Relaxed structures from a DFT study of SiCl2(CH3)2 adsorbed on Ir(111)

They can include metastable forms and reference structures, such as a clean host or a free molecule. Learned potentials proposed many of the starting structures, and made any amorphous part.

A slab (C2Cl2H6Ir96Si), relaxed in rev-vdW-DF2 with the first 64 atoms held:
107
Lattice="10.9144 0 0 -5.4572 9.4522 0 0 0 30" pbc="T T F"
Ir 1.364 0.788 6
Ir 4.093 0.788 6
Ir 6.822 0.788 6
Ir 9.55 0.788 6
Ir 0 3.151 6
Ir 2.729 3.151 6
Ir 5.457 3.151 6
Ir 8.186 3.151 6
Ir -1.364 5.514 6
Ir 1.364 5.514 6
Ir 4.093 5.514 6
Ir 6.822 5.514 6
Ir -2.729 7.877 6
Ir 0 7.877 6
Ir 2.729 7.877 6
Ir 5.457 7.877 6
Ir 0 0 8.228
Ir 2.729 0 8.228
Ir 5.457 0 8.228
Ir 8.186 0 8.228
Ir -1.364 2.363 8.228
Ir 1.364 2.363 8.228
Ir 4.093 2.363 8.228
Ir 6.822 2.363 8.228
Ir -2.729 4.726 8.228
Ir 0 4.726 8.228
Ir 2.729 4.726 8.228
Ir 5.457 4.726 8.228
Ir -4.093 7.089 8.228
Ir -1.364 7.089 8.228
Ir 1.364 7.089 8.228
Ir 4.093 7.089 8.228
Ir 0 1.575 10.456
Ir 2.729 1.575 10.456
Ir 5.457 1.575 10.456
Ir 8.186 1.575 10.456
Ir -1.364 3.938 10.456
Ir 1.364 3.938 10.456
Ir 4.093 3.938 10.456
Ir 6.822 3.938 10.456
Ir -2.729 6.301 10.456
Ir 0 6.301 10.456
Ir 2.729 6.301 10.456
Ir 5.457 6.301 10.456
Ir -4.093 8.665 10.456
Ir -1.364 8.665 10.456
Ir 1.364 8.665 10.456
Ir 4.093 8.665 10.456
Ir 1.364 0.788 12.684
Ir 4.093 0.788 12.684
Ir 6.822 0.788 12.684
Ir 9.55 0.788 12.684
Ir 0 3.151 12.684
Ir 2.729 3.151 12.684
Ir 5.457 3.151 12.684
Ir 8.186 3.151 12.684
Ir -1.364 5.514 12.684
Ir 1.364 5.514 12.684
Ir 4.093 5.514 12.684
Ir 6.822 5.514 12.684
Ir -2.729 7.877 12.684
Ir 0 7.877 12.684
Ir 2.729 7.877 12.684
Ir 5.457 7.877 12.684
Ir -1.359 2.361 14.897
Ir 1.368 2.361 14.898
Ir 4.098 2.362 14.901
Ir 6.825 2.361 14.901
Ir -2.723 4.724 14.899
Ir 0.004 4.729 14.916
Ir 2.73 4.725 14.9
Ir 5.461 4.723 14.901
Ir -4.088 7.087 14.9
Ir -1.353 7.082 14.92
Ir 1.361 7.082 14.921
Ir 4.096 7.087 14.898
Ir -5.453 9.45 14.898
Ir -2.725 9.45 14.899
Ir 0.004 9.448 14.899
Ir 2.733 9.448 14.897
Ir 0.013 1.567 17.082
Ir 2.74 1.57 17.082
Ir 5.47 1.572 17.084
Ir 8.199 1.569 17.083
Ir -1.365 3.917 17.076
Ir 1.389 3.915 17.078
Ir 4.106 3.931 17.086
Ir 6.834 3.93 17.084
Ir -2.734 6.291 17.081
Ir 0.012 6.298 17.148
Ir 2.76 6.293 17.08
Ir 5.47 6.295 17.083
Ir -4.084 8.658 17.082
Ir -1.358 8.674 17.081
Ir 1.382 8.673 17.079
Ir 4.107 8.658 17.082
Cl 0.022 5.98 19.748
H -1.622 9.041 19.731
H 1.583 9.077 19.735
C -1.594 8.61 20.748
C 1.559 8.653 20.755
H -2.46 7.943 20.865
H 2.442 8.011 20.883
Si -0.005 7.704 21.02
H 7.072 0.034 21.473
H -1.679 9.435 21.472
Cl 0.002 6.849 22.901

A slab (C2Cl2H6Ir96Si), relaxed in rev-vdW-DF2 with the first 64 atoms held:
107
Lattice="10.9144 0 0 -5.4572 9.4522 0 0 0 30" pbc="T T F"
Ir 1.364 0.788 6
Ir 4.093 0.788 6
Ir 6.822 0.788 6
Ir 9.55 0.788 6
Ir 0 3.151 6
Ir 2.729 3.151 6
Ir 5.457 3.151 6
Ir 8.186 3.151 6
Ir -1.364 5.514 6
Ir 1.364 5.514 6
Ir 4.093 5.514 6
Ir 6.822 5.514 6
Ir -2.729 7.877 6
Ir 0 7.877 6
Ir 2.729 7.877 6
Ir 5.457 7.877 6
Ir 0 0 8.228
Ir 2.729 0 8.228
Ir 5.457 0 8.228
Ir 8.186 0 8.228
Ir -1.364 2.363 8.228
Ir 1.364 2.363 8.228
Ir 4.093 2.363 8.228
Ir 6.822 2.363 8.228
Ir -2.729 4.726 8.228
Ir 0 4.726 8.228
Ir 2.729 4.726 8.228
Ir 5.457 4.726 8.228
Ir -4.093 7.089 8.228
Ir -1.364 7.089 8.228
Ir 1.364 7.089 8.228
Ir 4.093 7.089 8.228
Ir 0 1.575 10.456
Ir 2.729 1.575 10.456
Ir 5.457 1.575 10.456
Ir 8.186 1.575 10.456
Ir -1.364 3.938 10.456
Ir 1.364 3.938 10.456
Ir 4.093 3.938 10.456
Ir 6.822 3.938 10.456
Ir -2.729 6.301 10.456
Ir 0 6.301 10.456
Ir 2.729 6.301 10.456
Ir 5.457 6.301 10.456
Ir -4.093 8.665 10.456
Ir -1.364 8.665 10.456
Ir 1.364 8.665 10.456
Ir 4.093 8.665 10.456
Ir 1.364 0.788 12.684
Ir 4.093 0.788 12.684
Ir 6.822 0.788 12.684
Ir 9.55 0.788 12.684
Ir 0 3.151 12.684
Ir 2.729 3.151 12.684
Ir 5.457 3.151 12.684
Ir 8.186 3.151 12.684
Ir -1.364 5.514 12.684
Ir 1.364 5.514 12.684
Ir 4.093 5.514 12.684
Ir 6.822 5.514 12.684
Ir -2.729 7.877 12.684
Ir 0 7.877 12.684
Ir 2.729 7.877 12.684
Ir 5.457 7.877 12.684
Ir -1.359 2.359 14.895
Ir 1.368 2.36 14.898
Ir 4.097 2.361 14.899
Ir 6.825 2.36 14.9
Ir -2.725 4.724 14.901
Ir 0.005 4.725 14.902
Ir 2.732 4.724 14.899
Ir 5.462 4.724 14.902
Ir -4.09 7.086 14.9
Ir -1.358 7.086 14.904
Ir 1.367 7.091 14.92
Ir 4.096 7.088 14.9
Ir 0.009 9.448 14.912
Ir 2.73 9.448 14.91
Ir -5.453 9.45 14.897
Ir -2.726 9.451 14.898
Ir 0.013 1.568 17.082
Ir 2.739 1.57 17.082
Ir 5.466 1.581 17.081
Ir 8.203 1.582 17.078
Ir -1.356 3.927 17.08
Ir 1.381 3.926 17.08
Ir 4.105 3.931 17.084
Ir 6.835 3.931 17.085
Ir -2.722 6.292 17.083
Ir 0.005 6.285 17.096
Ir 2.753 6.283 17.08
Ir 5.47 6.294 17.085
Ir -4.082 8.658 17.082
Ir -1.365 8.659 17.08
Ir 1.376 8.661 17.126
Ir 4.12 8.655 17.079
H -1.776 8.815 19.728
Cl 1.634 8.833 19.887
Cl -0.049 5.957 20.227
C -1.47 8.791 20.789
Si 0.122 7.875 20.998
H 4.091 0.379 21.136
H -2.27 8.297 21.361
C 0.763 7.762 22.738
H 1.715 7.216 22.768
H 0.92 8.769 23.151
H 0.035 7.232 23.372

A slab (C2Cl2H6Ir96Si), relaxed in rev-vdW-DF2 with the first 64 atoms held:
107
Lattice="10.9144 0 0 -5.4572 9.4522 0 0 0 30" pbc="T T F"
Ir 1.364 0.788 6
Ir 4.093 0.788 6
Ir 6.822 0.788 6
Ir 9.55 0.788 6
Ir 0 3.151 6
Ir 2.729 3.151 6
Ir 5.457 3.151 6
Ir 8.186 3.151 6
Ir -1.364 5.514 6
Ir 1.364 5.514 6
Ir 4.093 5.514 6
Ir 6.822 5.514 6
Ir -2.729 7.877 6
Ir 0 7.877 6
Ir 2.729 7.877 6
Ir 5.457 7.877 6
Ir 0 0 8.228
Ir 2.729 0 8.228
Ir 5.457 0 8.228
Ir 8.186 0 8.228
Ir -1.364 2.363 8.228
Ir 1.364 2.363 8.228
Ir 4.093 2.363 8.228
Ir 6.822 2.363 8.228
Ir -2.729 4.726 8.228
Ir 0 4.726 8.228
Ir 2.729 4.726 8.228
Ir 5.457 4.726 8.228
Ir -4.093 7.089 8.228
Ir -1.364 7.089 8.228
Ir 1.364 7.089 8.228
Ir 4.093 7.089 8.228
Ir 0 1.575 10.456
Ir 2.729 1.575 10.456
Ir 5.457 1.575 10.456
Ir 8.186 1.575 10.456
Ir -1.364 3.938 10.456
Ir 1.364 3.938 10.456
Ir 4.093 3.938 10.456
Ir 6.822 3.938 10.456
Ir -2.729 6.301 10.456
Ir 0 6.301 10.456
Ir 2.729 6.301 10.456
Ir 5.457 6.301 10.456
Ir -4.093 8.665 10.456
Ir -1.364 8.665 10.456
Ir 1.364 8.665 10.456
Ir 4.093 8.665 10.456
Ir 1.364 0.788 12.684
Ir 4.093 0.788 12.684
Ir 6.822 0.788 12.684
Ir 9.55 0.788 12.684
Ir 0 3.151 12.684
Ir 2.729 3.151 12.684
Ir 5.457 3.151 12.684
Ir 8.186 3.151 12.684
Ir -1.364 5.514 12.684
Ir 1.364 5.514 12.684
Ir 4.093 5.514 12.684
Ir 6.822 5.514 12.684
Ir -2.729 7.877 12.684
Ir 0 7.877 12.684
Ir 2.729 7.877 12.684
Ir 5.457 7.877 12.684
Ir -1.36 2.361 14.898
Ir 1.368 2.36 14.899
Ir 4.097 2.359 14.899
Ir 6.827 2.359 14.897
Ir -2.723 4.724 14.897
Ir 0.004 4.725 14.899
Ir 2.733 4.725 14.901
Ir 5.461 4.724 14.901
Ir -4.087 7.088 14.899
Ir -1.36 7.095 14.921
Ir 1.366 7.088 14.9
Ir 4.096 7.086 14.901
Ir -2.717 9.446 14.92
Ir -0.001 9.447 14.916
Ir -5.453 9.45 14.899
Ir 2.733 9.45 14.898
Ir 0.01 1.571 17.082
Ir 2.735 1.585 17.081
Ir 5.475 1.586 17.076
Ir 8.199 1.569 17.082
Ir -1.351 3.929 17.082
Ir 1.377 3.931 17.083
Ir 4.106 3.932 17.084
Ir 6.833 3.93 17.083
Ir -2.727 6.282 17.079
Ir 0.023 6.279 17.08
Ir 2.741 6.294 17.086
Ir 5.467 6.292 17.084
Ir -4.098 8.654 17.08
Ir -1.356 8.656 17.149
Ir 1.397 8.655 17.078
Ir 4.104 8.658 17.082
H -3.006 5.922 19.731
H -4.551 8.729 19.728
Cl -1.076 8.804 19.748
C -4.162 8.917 20.745
C -2.648 6.151 20.751
H 1.449 0.546 20.861
H -1.655 5.697 20.879
Si -2.592 7.979 21.018
H 7.568 5.692 21.469
H -4.923 8.584 21.469
Cl -1.845 8.393 22.899

A slab (C2Cl2H6Ir96Si), relaxed in rev-vdW-DF2 with the first 64 atoms held:
107
Lattice="10.9144 0 0 -5.4572 9.4522 0 0 0 30" pbc="T T F"
Ir 1.364 0.788 6
Ir 4.093 0.788 6
Ir 6.822 0.788 6
Ir 9.55 0.788 6
Ir 0 3.151 6
Ir 2.729 3.151 6
Ir 5.457 3.151 6
Ir 8.186 3.151 6
Ir -1.364 5.514 6
Ir 1.364 5.514 6
Ir 4.093 5.514 6
Ir 6.822 5.514 6
Ir -2.729 7.877 6
Ir 0 7.877 6
Ir 2.729 7.877 6
Ir 5.457 7.877 6
Ir 0 0 8.228
Ir 2.729 0 8.228
Ir 5.457 0 8.228
Ir 8.186 0 8.228
Ir -1.364 2.363 8.228
Ir 1.364 2.363 8.228
Ir 4.093 2.363 8.228
Ir 6.822 2.363 8.228
Ir -2.729 4.726 8.228
Ir 0 4.726 8.228
Ir 2.729 4.726 8.228
Ir 5.457 4.726 8.228
Ir -4.093 7.089 8.228
Ir -1.364 7.089 8.228
Ir 1.364 7.089 8.228
Ir 4.093 7.089 8.228
Ir 0 1.575 10.456
Ir 2.729 1.575 10.456
Ir 5.457 1.575 10.456
Ir 8.186 1.575 10.456
Ir -1.364 3.938 10.456
Ir 1.364 3.938 10.456
Ir 4.093 3.938 10.456
Ir 6.822 3.938 10.456
Ir -2.729 6.301 10.456
Ir 0 6.301 10.456
Ir 2.729 6.301 10.456
Ir 5.457 6.301 10.456
Ir -4.093 8.665 10.456
Ir -1.364 8.665 10.456
Ir 1.364 8.665 10.456
Ir 4.093 8.665 10.456
Ir 1.364 0.788 12.684
Ir 4.093 0.788 12.684
Ir 6.822 0.788 12.684
Ir 9.55 0.788 12.684
Ir 0 3.151 12.684
Ir 2.729 3.151 12.684
Ir 5.457 3.151 12.684
Ir 8.186 3.151 12.684
Ir -1.364 5.514 12.684
Ir 1.364 5.514 12.684
Ir 4.093 5.514 12.684
Ir 6.822 5.514 12.684
Ir -2.729 7.877 12.684
Ir 0 7.877 12.684
Ir 2.729 7.877 12.684
Ir 5.457 7.877 12.684
Ir 0.003 0.002 14.92
Ir -1.355 2.358 14.912
Ir 1.366 2.359 14.911
Ir 4.098 2.361 14.897
Ir 6.825 2.361 14.898
Ir -2.725 4.724 14.899
Ir 0.004 4.723 14.9
Ir 2.734 4.722 14.895
Ir 5.461 4.723 14.898
Ir -4.089 7.087 14.899
Ir -1.36 7.087 14.902
Ir 1.368 7.088 14.901
Ir 4.098 7.088 14.902
Ir 0.003 9.449 14.9
Ir 2.735 9.449 14.904
Ir -2.726 9.451 14.9
Ir 0.012 1.572 17.127
Ir 2.756 1.566 17.079
Ir 5.468 1.569 17.082
Ir 8.185 1.57 17.08
Ir -1.356 3.945 17.081
Ir 1.381 3.945 17.077
Ir 4.106 3.931 17.082
Ir 6.832 3.933 17.082
Ir -2.716 6.294 17.084
Ir 0.013 6.295 17.085
Ir 2.737 6.29 17.08
Ir 5.474 6.289 17.081
Ir -4.068 8.646 17.08
Ir 4.097 8.648 17.096
Ir -1.352 8.657 17.085
Ir 1.371 8.655 17.083
H 7.774 1.732 19.717
Cl 0.271 1.742 19.878
Cl 4.037 8.324 20.229
C 8.08 1.714 20.778
Si 9.669 0.792 20.992
H 8.188 2.755 21.119
H 7.279 1.226 21.354
C 10.31 0.686 22.732
H 0.346 0.137 22.765
H -0.443 1.695 23.14
H 9.58 0.164 23.369

A slab (C2Cl2H6Ir96Si), relaxed in rev-vdW-DF2 with the first 64 atoms held:
107
Lattice="10.9144 0 0 -5.4572 9.4522 0 0 0 30" pbc="T T F"
Ir 1.364 0.788 6
Ir 4.093 0.788 6
Ir 6.822 0.788 6
Ir 9.55 0.788 6
Ir 0 3.151 6
Ir 2.729 3.151 6
Ir 5.457 3.151 6
Ir 8.186 3.151 6
Ir -1.364 5.514 6
Ir 1.364 5.514 6
Ir 4.093 5.514 6
Ir 6.822 5.514 6
Ir -2.729 7.877 6
Ir 0 7.877 6
Ir 2.729 7.877 6
Ir 5.457 7.877 6
Ir 0 0 8.228
Ir 2.729 0 8.228
Ir 5.457 0 8.228
Ir 8.186 0 8.228
Ir -1.364 2.363 8.228
Ir 1.364 2.363 8.228
Ir 4.093 2.363 8.228
Ir 6.822 2.363 8.228
Ir -2.729 4.726 8.228
Ir 0 4.726 8.228
Ir 2.729 4.726 8.228
Ir 5.457 4.726 8.228
Ir -4.093 7.089 8.228
Ir -1.364 7.089 8.228
Ir 1.364 7.089 8.228
Ir 4.093 7.089 8.228
Ir 0 1.575 10.456
Ir 2.729 1.575 10.456
Ir 5.457 1.575 10.456
Ir 8.186 1.575 10.456
Ir -1.364 3.938 10.456
Ir 1.364 3.938 10.456
Ir 4.093 3.938 10.456
Ir 6.822 3.938 10.456
Ir -2.729 6.301 10.456
Ir 0 6.301 10.456
Ir 2.729 6.301 10.456
Ir 5.457 6.301 10.456
Ir -4.093 8.665 10.456
Ir -1.364 8.665 10.456
Ir 1.364 8.665 10.456
Ir 4.093 8.665 10.456
Ir 1.364 0.788 12.684
Ir 4.093 0.788 12.684
Ir 6.822 0.788 12.684
Ir 9.55 0.788 12.684
Ir 0 3.151 12.684
Ir 2.729 3.151 12.684
Ir 5.457 3.151 12.684
Ir 8.186 3.151 12.684
Ir -1.364 5.514 12.684
Ir 1.364 5.514 12.684
Ir 4.093 5.514 12.684
Ir 6.822 5.514 12.684
Ir -2.729 7.877 12.684
Ir 0 7.877 12.684
Ir 2.729 7.877 12.684
Ir 5.457 7.877 12.684
Ir -1.358 2.361 14.899
Ir 1.368 2.366 14.916
Ir 4.095 2.362 14.901
Ir 6.825 2.36 14.901
Ir -2.724 4.724 14.9
Ir 0.011 4.719 14.92
Ir 2.726 4.719 14.921
Ir 5.46 4.724 14.899
Ir -4.089 7.087 14.898
Ir -1.361 7.087 14.899
Ir 1.369 7.085 14.899
Ir 4.097 7.085 14.897
Ir -5.452 9.45 14.897
Ir -2.725 9.45 14.898
Ir 0.005 9.451 14.901
Ir 2.732 9.45 14.901
Ir 0 1.554 17.076
Ir 2.753 1.552 17.078
Ir 5.47 1.569 17.086
Ir 8.198 1.567 17.084
Ir -1.37 3.928 17.081
Ir 1.376 3.935 17.149
Ir 4.124 3.93 17.08
Ir 6.834 3.931 17.083
Ir -2.719 6.295 17.082
Ir 0.007 6.311 17.081
Ir 2.747 6.31 17.079
Ir 5.472 6.294 17.082
Ir -4.08 8.656 17.082
Ir -1.353 8.659 17.082
Ir 1.377 8.661 17.084
Ir 4.106 8.659 17.083
Cl 1.388 3.616 19.748
H -0.254 6.678 19.732
H 2.951 6.713 19.735
C -0.226 6.248 20.749
C 2.927 6.289 20.755
H -1.092 5.582 20.867
H 3.81 5.648 20.884
Si 1.363 5.34 21.02
H -0.309 7.074 21.472
H 2.981 7.122 21.473
Cl 1.37 4.485 22.901
